Relaxed structures: P-3m1 Sb2Te(0001) on P-1 HfZrO4(001) [baddeleyite (001)]

5 cells of Sb2Te(0001) on 3 of HfZrO4(001), with [1-100] along [110]; the film is strained by +1.4% and −2.5% in the plane and +1.1% along its normal. The learned potential PET-MAD placed the film on the substrate, for up to three pairs of terminations. DFT then relaxed up to 6 Å on each side of the interface, with the rest of the substrate held and the rest of the film rigid, and the same atoms of each slab alone.

The interface (24 Hf, 96 O, 30 Sb, 15 Te and 24 Zr atoms), relaxed in r2SCAN+rVV10:
189
Lattice="5.1307 5.1936 0 -10.224 5.1936 0 0 0 51.2" pbc="T T F"
O -2.308 3.72 6.7
O 2.811 3.72 6.7
O -2.295 8.914 6.7
O -0.012 1.075 7.043
O -5.118 6.268 7.043
O 0 6.268 7.043
Zr -8.667 5.01 7.596
Zr -3.549 5.01 7.596
Zr 1.569 5.01 7.596
Hf -1.179 2.48 7.877
Hf -6.285 7.673 7.877
Hf -1.166 7.673 7.877
O -4.761 3.677 8.358
O 0.357 3.677 8.358
O -4.749 8.871 8.358
O -7.862 6.55 8.766
O -2.744 6.55 8.766
O 2.374 6.55 8.766
O -7.486 3.999 9.27
O -2.368 3.999 9.27
O 2.75 3.999 9.27
O -0.429 1.725 9.806
O -5.535 6.919 9.806
O -0.416 6.919 9.806
Hf -3.852 2.856 10.181
Hf 1.266 2.856 10.181
Hf -3.84 8.049 10.181
Zr -6.717 5.453 10.563
Zr -1.599 5.453 10.563
Zr 3.519 5.453 10.563
O -5.051 4.308 10.926
O 0.067 4.308 10.926
O -5.039 9.502 10.926
O -8.306 6.553 11.522
O -3.188 6.553 11.522
O 1.931 6.553 11.522
O -2.725 3.861 11.832
O 2.393 3.861 11.832
O -2.712 9.055 11.832
O -0.902 0.894 12.518
O -6.008 6.088 12.518
O -0.889 6.088 12.518
Zr -9.398 4.999 12.793
Zr -4.28 4.999 12.793
Zr 0.838 4.999 12.793
Hf -2.07 2.41 13.221
Hf -7.176 7.604 13.221
Hf -2.058 7.604 13.221
O -5.461 3.48 13.498
O -0.343 3.48 13.498
O -5.449 8.674 13.498
O -8.741 6.489 14.202
O -3.622 6.489 14.202
O 1.496 6.489 14.202
O -3.139 3.943 14.418
O 1.979 3.943 14.418
O -3.127 9.136 14.418
O -1.313 1.758 15.121
O -6.419 6.952 15.121
O -1.3 6.952 15.121
Hf -4.704 2.828 15.398
Hf 0.415 2.828 15.398
Hf -4.691 8.021 15.398
Zr -7.6 5.433 15.826
Zr -2.482 5.433 15.826
Zr 2.637 5.433 15.826
O -5.872 4.344 16.101
O -0.754 4.344 16.101
O -5.86 9.538 16.101
O 1.045 1.368 16.814
O -4.061 6.561 16.814
O 1.057 6.561 16.814
O -3.563 3.859 17.029
O 1.555 3.859 17.029
O -3.55 9.053 17.029
O -6.87 6.077 17.742
O -1.752 6.077 17.742
O 3.367 6.077 17.742
Zr -5.142 4.988 18.017
Zr -0.024 4.988 18.017
Zr -5.13 10.182 18.017
Hf -2.933 2.399 18.445
Hf 2.185 2.399 18.445
Hf -2.92 7.593 18.445
O -6.324 3.469 18.722
O -1.205 3.469 18.722
O -6.311 8.663 18.722
O 0.621 1.284 19.425
O -4.485 6.478 19.425
O 0.633 6.478 19.425
O -4.002 3.932 19.642
O 1.117 3.932 19.642
O -3.989 9.125 19.642
O -2.175 1.747 20.345
O -7.281 6.941 20.345
O -2.163 6.941 20.345
Hf -0.448 2.817 20.622
Hf -5.554 8.01 20.622
Hf -0.435 8.01 20.622
Zr -8.462 5.421 21.05
Zr -3.344 5.422 21.05
Zr 1.774 5.422 21.05
O -6.735 4.333 21.325
O -1.617 4.333 21.325
O 3.502 4.333 21.325
O 0.203 1.364 22.013
O -4.907 6.554 22.02
O 0.21 6.555 22.017
O -4.428 3.859 22.299
O 0.687 3.867 22.314
O -4.422 9.053 22.319
O -7.703 6.095 22.929
O -2.597 6.08 22.948
O 2.535 6.095 22.925
Zr -6.017 4.967 23.264
Zr -0.904 4.967 23.275
Zr 4.216 4.971 23.273
Hf -3.789 2.367 23.655
Hf 1.333 2.371 23.658
Hf -3.786 7.556 23.674
O -2.063 3.46 23.992
O 3.049 3.481 23.998
O -2.063 8.653 23.965
O -0.155 1.228 24.579
O -5.282 6.419 24.593
O -0.148 6.418 24.583
O -4.858 3.885 25.003
O 0.248 3.89 25.07
O -4.849 9.071 25.073
O -2.896 1.561 25.491
O -8.014 6.784 25.481
O -2.915 6.782 25.545
Hf -1.345 2.762 25.924
Hf -6.461 7.962 25.939
Hf -1.329 7.974 25.891
Zr -9.189 5.423 26.261
Zr -4.141 5.403 26.271
Zr 1.014 5.44 26.283
O -2.492 4.185 26.729
O 2.634 4.2 26.743
O -7.508 4.262 26.686
O -0.233 1.538 27.132
O -0.202 6.847 27.121
O -5.378 6.744 27.159
Sb -5.04 4.083 29.217
Sb -0.749 5.04 29.239
Sb -4.048 8.437 29.179
Sb 3.089 6.213 29.307
Sb -8.103 7.203 29.286
Sb -3.259 5.901 30.556
Sb -0.238 2.686 30.845
Sb -7.379 4.85 30.789
Sb 0.771 6.915 30.849
Sb -6.4 8.989 30.791
Sb -2.601 3.531 33.11
Sb 1.482 4.569 33.122
Sb -9.759 5.596 33.123
Sb -5.662 6.651 33.106
Sb -1.569 7.691 33.119
Sb -1.909 1.135 34.642
Sb -4.973 4.251 34.642
Sb -0.876 5.29 34.642
Sb -8.036 7.368 34.642
Sb -3.939 8.406 34.642
Te -0.215 2.822 37.244
Te -7.375 4.899 37.244
Te -3.278 5.938 37.244
Te 0.819 6.977 37.244
Te -6.342 9.054 37.244
Sb -2.596 3.527 38.947
Sb 1.501 4.566 38.947
Sb -9.757 5.604 38.947
Sb -5.659 6.643 38.947
Sb -1.562 7.682 38.947
Te -1.899 1.152 40.877
Te -4.962 4.268 40.877
Te -0.865 5.307 40.877
Te -8.026 7.384 40.877
Te -3.928 8.423 40.877
Sb -0.183 2.921 42.852
Sb 3.914 3.96 42.852
Sb -7.344 4.999 42.852
Sb -3.247 6.038 42.852
Sb 0.85 7.076 42.852
Te 0.51 0.524 44.538
Te -2.553 3.64 44.538
Te 1.544 4.679 44.538
Te -5.617 6.756 44.538
Te -1.519 7.795 44.538

The strained slab of P-3m1 Sb2Te(0001) alone (30 Sb and 15 Te atoms), relaxed in r2SCAN+rVV10:
45
Lattice="5.1307 5.1936 0 -10.224 5.1936 0 0 0 28.8" pbc="T T F"
Sb -1.952 0.994 6.766
Sb -5.016 4.109 6.768
Sb -0.919 5.148 6.769
Sb -8.078 7.227 6.767
Sb -3.981 8.266 6.769
Sb -0.227 2.751 8.292
Sb -7.388 4.831 8.293
Sb -3.293 5.868 8.292
Sb 0.806 6.907 8.292
Sb -6.355 8.985 8.293
Sb -2.602 3.488 10.616
Sb 1.494 4.526 10.617
Sb -9.763 5.565 10.617
Sb -5.666 6.604 10.616
Sb -1.569 7.643 10.616
Sb -1.914 1.089 12.138
Sb -4.978 4.206 12.138
Sb -0.881 5.244 12.138
Sb -8.041 7.322 12.138
Sb -3.944 8.36 12.138
Te -0.219 2.776 14.74
Te -7.38 4.854 14.74
Te -3.283 5.892 14.74
Te 0.814 6.931 14.74
Te -6.346 9.009 14.74
Sb -2.601 3.481 16.443
Sb 1.497 4.52 16.443
Sb -9.761 5.559 16.443
Sb -5.664 6.597 16.443
Sb -1.567 7.636 16.443
Te -1.903 1.106 18.373
Te -4.967 4.222 18.373
Te -0.87 5.261 18.373
Te -8.03 7.338 18.373
Te -3.933 8.377 18.373
Sb -0.188 2.876 20.349
Sb -7.349 4.953 20.349
Sb -3.252 5.992 20.349
Sb 0.846 7.03 20.349
Sb -6.315 9.108 20.349
Te -2.558 3.595 22.034
Te 1.539 4.633 22.034
Te -9.718 5.672 22.034
Te -5.621 6.711 22.034
Te -1.524 7.749 22.034

The interface (24 Hf, 96 O, 30 Sb, 15 Te and 24 Zr atoms), relaxed in r2SCAN+rVV10:
189
Lattice="5.1307 5.1936 0 -10.224 5.1936 0 0 0 51.2" pbc="T T F"
O -6.997 4.133 6.644
O -1.879 4.133 6.644
O 3.239 4.133 6.644
O 0.469 1.612 6.965
O -4.637 6.806 6.965
O 0.481 6.806 6.965
Hf -3.113 2.866 7.568
Hf 2.005 2.866 7.568
Hf -3.101 8.06 7.568
Zr -5.845 5.413 7.773
Zr -0.727 5.413 7.773
Zr 4.391 5.413 7.773
O -4.349 4.178 8.309
O 0.769 4.178 8.309
O -4.337 9.371 8.309
O -2.315 1.336 8.704
O -7.42 6.529 8.704
O -2.302 6.529 8.704
O -7.08 3.843 9.227
O -1.962 3.843 9.227
O 3.156 3.843 9.227
O -0.008 0.973 9.744
O -5.114 6.166 9.744
O 0.005 6.166 9.744
Zr -8.561 5.004 10.138
Zr -3.443 5.004 10.138
Zr 1.675 5.004 10.138
Hf -1.187 2.415 10.52
Hf -6.293 7.608 10.52
Hf -1.174 7.608 10.52
O -4.642 3.546 10.885
O 0.477 3.546 10.885
O -4.629 8.74 10.885
O -7.869 6.522 11.471
O -2.75 6.522 11.471
O 2.368 6.522 11.471
O -7.42 3.974 11.788
O -2.302 3.974 11.788
O 2.816 3.974 11.788
O -0.45 1.769 12.459
O -5.556 6.963 12.459
O -0.438 6.963 12.459
Hf -3.841 2.839 12.736
Hf 1.277 2.839 12.736
Hf -3.829 8.033 12.736
Zr -6.737 5.444 13.164
Zr -1.619 5.444 13.164
Zr 3.499 5.444 13.164
O -5.01 4.355 13.439
O 0.108 4.355 13.439
O -4.997 9.549 13.439
O -8.317 6.572 14.151
O -3.199 6.573 14.151
O 1.92 6.573 14.151
O -2.7 3.871 14.367
O 2.418 3.871 14.367
O -2.688 9.064 14.367
O -0.902 0.894 15.079
O -6.008 6.088 15.079
O -0.889 6.088 15.079
Zr -9.398 4.999 15.355
Zr -4.28 4.999 15.355
Zr 0.838 4.999 15.355
Hf -2.07 2.41 15.783
Hf -7.176 7.604 15.783
Hf -2.058 7.604 15.783
O -5.461 3.48 16.06
O -0.343 3.48 16.06
O -5.449 8.674 16.06
O -8.741 6.489 16.763
O -3.622 6.489 16.763
O 1.496 6.489 16.763
O -3.139 3.943 16.979
O 1.979 3.943 16.979
O -3.127 9.136 16.979
O -1.313 1.758 17.683
O -6.419 6.952 17.683
O -1.3 6.952 17.683
Hf -4.704 2.828 17.96
Hf 0.415 2.828 17.96
Hf -4.691 8.021 17.96
Zr -7.6 5.433 18.388
Zr -2.482 5.433 18.388
Zr 2.637 5.433 18.388
O -5.872 4.344 18.663
O -0.754 4.344 18.663
O -5.86 9.538 18.663
O 1.045 1.368 19.375
O -4.061 6.561 19.375
O 1.057 6.561 19.375
O -3.563 3.859 19.591
O 1.555 3.859 19.591
O -3.55 9.053 19.591
O -6.87 6.077 20.303
O -1.752 6.077 20.303
O 3.367 6.077 20.303
Zr -5.142 4.988 20.579
Zr -0.024 4.988 20.579
Zr -5.13 10.182 20.579
Hf -2.933 2.399 21.007
Hf 2.185 2.399 21.007
Hf -2.92 7.593 21.007
O -6.324 3.469 21.284
O -1.205 3.469 21.284
O -6.311 8.663 21.284
O 0.638 1.269 21.962
O -4.468 6.463 21.965
O 0.652 6.464 21.964
O -4.004 3.919 22.256
O 1.113 3.92 22.262
O -3.999 9.107 22.265
O -2.148 1.715 22.879
O -7.256 6.914 22.867
O -2.135 6.908 22.875
Hf -0.469 2.826 23.211
Hf -5.58 8.02 23.219
Hf -0.456 8.021 23.209
Zr -8.451 5.431 23.604
Zr -3.331 5.433 23.607
Zr 1.786 5.435 23.617
O -6.742 4.314 23.925
O -1.623 4.306 23.951
O 3.5 4.314 23.966
O 0.277 1.401 24.529
O -4.816 6.602 24.534
O 0.289 6.594 24.532
O -4.435 3.902 24.992
O 0.692 3.905 25.005
O -4.414 9.102 25.04
O -7.553 6.252 25.412
O -2.457 6.219 25.466
O 2.65 6.229 25.481
Zr -6.028 5.026 25.904
Zr -0.92 4.99 25.927
Zr 4.218 5.047 25.929
Hf -3.721 2.376 26.194
Hf 1.477 2.386 26.175
Hf -3.657 7.551 26.213
O -2.101 3.569 26.695
O 3.068 3.588 26.707
O -2.045 8.792 26.669
O 0.263 1.102 27.085
O -4.929 6.237 27.103
O 0.164 6.264 27.095
Sb -0.047 4.181 29.244
Sb -4.273 3.246 29.254
Sb -7.351 6.384 29.271
Sb -3.236 7.437 29.334
Sb 3.918 5.33 29.371
Sb -2.481 4.958 30.696
Sb -6.626 3.999 30.782
Sb 1.52 6.032 30.817
Sb -5.637 8.09 30.84
Sb 0.543 1.849 30.876
Sb -1.831 2.647 33.145
Sb -4.887 5.77 33.142
Sb -0.794 6.808 33.144
Sb 2.26 3.684 33.153
Sb -8.99 4.724 33.152
Sb -4.2 3.371 34.674
Sb -0.103 4.41 34.674
Sb 3.994 5.448 34.674
Sb -7.264 6.487 34.674
Sb -3.167 7.526 34.674
Te 0.558 1.942 37.276
Te -6.603 4.019 37.276
Te -2.506 5.058 37.276
Te 1.591 6.096 37.276
Te -5.569 8.174 37.276
Sb -1.824 2.646 38.979
Sb 2.274 3.685 38.979
Sb -8.984 4.724 38.979
Sb -4.887 5.763 38.979
Sb -0.79 6.801 38.979
Te -4.19 3.387 40.909
Te -0.092 4.426 40.909
Te 4.005 5.465 40.909
Te -7.253 6.503 40.909
Te -3.156 7.542 40.909
Sb 0.589 2.041 42.885
Sb -6.572 4.118 42.885
Sb -2.474 5.157 42.885
Sb 1.623 6.196 42.885
Sb -5.538 8.273 42.885
Te -1.781 2.76 44.57
Te 2.317 3.799 44.57
Te -8.941 4.837 44.57
Te -4.844 5.876 44.57
Te -0.747 6.915 44.57

The interface (24 Hf, 96 O, 30 Sb, 15 Te and 24 Zr atoms), relaxed in r2SCAN+rVV10:
189
Lattice="5.1307 5.1936 0 -10.224 5.1936 0 0 0 51.2" pbc="T T F"
O -2.308 3.72 6.633
O 2.811 3.72 6.633
O -2.295 8.914 6.633
O -0.012 1.075 6.975
O -5.118 6.268 6.975
O 0 6.268 6.975
Zr -8.667 5.01 7.529
Zr -3.549 5.01 7.529
Zr 1.569 5.01 7.529
Hf -1.179 2.48 7.81
Hf -6.285 7.673 7.81
Hf -1.166 7.673 7.81
O -4.761 3.677 8.291
O 0.357 3.677 8.291
O -4.749 8.871 8.291
O -7.862 6.55 8.698
O -2.744 6.55 8.698
O 2.374 6.55 8.698
O -7.486 3.999 9.203
O -2.368 3.999 9.203
O 2.75 3.999 9.203
O -0.429 1.725 9.739
O -5.535 6.919 9.739
O -0.416 6.919 9.739
Hf -3.852 2.856 10.114
Hf 1.266 2.856 10.114
Hf -3.84 8.049 10.114
Zr -6.717 5.453 10.495
Zr -1.599 5.453 10.495
Zr 3.519 5.453 10.495
O -5.051 4.308 10.859
O 0.067 4.308 10.859
O -5.039 9.502 10.859
O -8.306 6.553 11.455
O -3.188 6.553 11.455
O 1.931 6.553 11.455
O -2.725 3.861 11.765
O 2.393 3.861 11.765
O -2.712 9.055 11.765
O -0.902 0.894 12.451
O -6.008 6.088 12.451
O -0.889 6.088 12.451
Zr -9.398 4.999 12.726
Zr -4.28 4.999 12.726
Zr 0.838 4.999 12.726
Hf -2.07 2.41 13.154
Hf -7.176 7.604 13.154
Hf -2.058 7.604 13.154
O -5.461 3.48 13.431
O -0.343 3.48 13.431
O -5.449 8.674 13.431
O -8.741 6.489 14.134
O -3.622 6.489 14.134
O 1.496 6.489 14.134
O -3.139 3.943 14.35
O 1.979 3.943 14.35
O -3.127 9.136 14.35
O -1.313 1.758 15.054
O -6.419 6.952 15.054
O -1.3 6.952 15.054
Hf -4.704 2.828 15.331
Hf 0.415 2.828 15.331
Hf -4.691 8.021 15.331
Zr -7.6 5.433 15.759
Zr -2.482 5.433 15.759
Zr 2.637 5.433 15.759
O -5.872 4.344 16.034
O -0.754 4.344 16.034
O -5.86 9.538 16.034
O 1.045 1.368 16.746
O -4.061 6.561 16.746
O 1.057 6.561 16.746
O -3.563 3.859 16.962
O 1.555 3.859 16.962
O -3.55 9.053 16.962
O -6.87 6.077 17.675
O -1.752 6.077 17.675
O 3.367 6.077 17.675
Zr -5.142 4.988 17.95
Zr -0.024 4.988 17.95
Zr -5.13 10.182 17.95
Hf -2.933 2.399 18.378
Hf 2.185 2.399 18.378
Hf -2.92 7.593 18.378
O -6.324 3.469 18.655
O -1.205 3.469 18.655
O -6.311 8.663 18.655
O 0.621 1.284 19.358
O -4.485 6.478 19.358
O 0.633 6.478 19.358
O -4.002 3.932 19.574
O 1.117 3.932 19.574
O -3.989 9.125 19.574
O -2.175 1.747 20.278
O -7.281 6.941 20.278
O -2.163 6.941 20.278
Hf -0.448 2.817 20.555
Hf -5.554 8.01 20.555
Hf -0.435 8.01 20.555
Zr -8.462 5.421 20.983
Zr -3.344 5.422 20.983
Zr 1.774 5.422 20.983
O -6.735 4.333 21.258
O -1.617 4.333 21.258
O 3.502 4.333 21.258
O -4.908 6.556 21.949
O 0.215 6.558 21.947
O 0.2 1.362 21.95
O -4.431 3.866 22.248
O -4.416 9.055 22.236
O 0.684 3.862 22.252
O -7.712 6.085 22.878
O -2.584 6.096 22.858
O 2.534 6.097 22.864
Zr -6.021 4.968 23.207
Zr -0.902 4.974 23.206
Zr 4.218 4.969 23.199
Hf -3.786 2.371 23.594
Hf 1.322 2.365 23.603
Hf -3.776 7.563 23.588
O -2.072 3.484 23.934
O 3.042 3.465 23.906
O -2.051 8.654 23.919
O -0.171 1.228 24.518
O -5.266 6.422 24.514
O -0.142 6.423 24.512
O -4.871 3.894 25
O 0.254 3.884 25.007
O -4.849 9.082 24.95
O -2.908 1.589 25.426
O -2.881 6.755 25.423
O -8.03 6.78 25.469
Hf -6.451 7.974 25.832
Hf -1.359 2.779 25.872
Hf -1.332 7.961 25.854
Zr -9.254 5.417 26.205
Zr -4.104 5.447 26.212
Zr 1.038 5.427 26.205
O 2.717 4.253 26.637
O -7.603 4.196 26.652
O -2.489 4.209 26.687
O -0.265 1.564 27.07
O -5.304 6.848 27.05
O -0.211 6.753 27.061
Te 0.989 3.334 29.189
Te -2.996 2.074 29.311
Te -5.93 5.018 29.254
Te -2.073 6.265 29.33
Te -5.028 9.344 29.287
Sb 2.731 4.901 30.912
Sb -5.404 2.788 30.978
Sb -1.273 3.839 30.961
Sb -8.525 5.848 31.044
Sb -4.371 6.844 30.96
Te -0.536 1.46 32.893
Te -2.646 8.783 32.891
Te -3.663 4.599 32.983
Te 0.481 5.587 33.005
Te -6.742 7.71 33.038
Sb -2.943 2.231 34.929
Sb 1.154 3.27 34.929
Sb -6.006 5.347 34.929
Sb -1.909 6.386 34.929
Sb -4.973 9.502 34.929
Te -5.323 2.932 36.633
Te -1.226 3.97 36.633
Te 2.871 5.009 36.633
Te -8.387 6.048 36.633
Te -4.289 7.087 36.633
Sb -0.563 1.505 39.235
Sb -3.626 4.622 39.235
Sb 0.471 5.66 39.235
Sb -6.689 7.738 39.235
Sb -2.592 8.776 39.235
Sb -2.938 2.223 40.757
Sb 1.159 3.261 40.757
Sb -6.002 5.339 40.757
Sb -1.904 6.377 40.757
Sb -4.968 9.494 40.757
Sb -5.313 2.959 43.079
Sb -1.216 3.997 43.079
Sb 2.882 5.036 43.079
Sb -8.376 6.075 43.079
Sb -4.279 7.114 43.079
Sb -0.525 1.601 44.605
Sb -3.589 4.717 44.605
Sb 0.508 5.756 44.605
Sb -6.652 7.834 44.605
Sb -2.555 8.872 44.605

The strained slab of P-3m1 Sb2Te(0001) alone (30 Sb and 15 Te atoms), relaxed in r2SCAN+rVV10:
45
Lattice="5.1307 5.1936 0 -10.224 5.1936 0 0 0 28.8" pbc="T T F"
Te -3.028 2.082 6.742
Te 1.069 3.121 6.742
Te -6.091 5.198 6.742
Te -1.994 6.237 6.742
Te -5.058 9.353 6.742
Sb -5.402 2.803 8.421
Sb -1.305 3.842 8.421
Sb 2.792 4.88 8.421
Sb -8.465 5.919 8.421
Sb -4.368 6.958 8.421
Te -0.607 1.461 10.396
Te -3.67 4.577 10.396
Te 0.427 5.616 10.396
Te -6.733 7.693 10.396
Te -2.637 8.732 10.396
Sb -2.97 2.213 12.361
Sb 1.127 3.252 12.361
Sb -6.034 5.33 12.361
Sb -1.937 6.368 12.361
Sb -5 9.484 12.361
Te -5.351 2.914 14.064
Te -1.253 3.953 14.064
Te 2.844 4.992 14.064
Te -8.414 6.03 14.064
Te -4.317 7.069 14.064
Sb -0.59 1.488 16.666
Sb -3.654 4.604 16.666
Sb 0.444 5.643 16.666
Sb -6.717 7.72 16.666
Sb -2.62 8.759 16.666
Sb -2.965 2.205 18.188
Sb 1.132 3.244 18.188
Sb -6.029 5.321 18.188
Sb -1.932 6.36 18.188
Sb -4.995 9.476 18.188
Sb -5.34 2.941 20.51
Sb -1.243 3.98 20.51
Sb 2.854 5.019 20.51
Sb -8.403 6.057 20.51
Sb -4.306 7.096 20.51
Sb -0.553 1.584 22.036
Sb -3.616 4.7 22.036
Sb 0.481 5.739 22.036
Sb -6.68 7.816 22.036
Sb -2.583 8.855 22.036
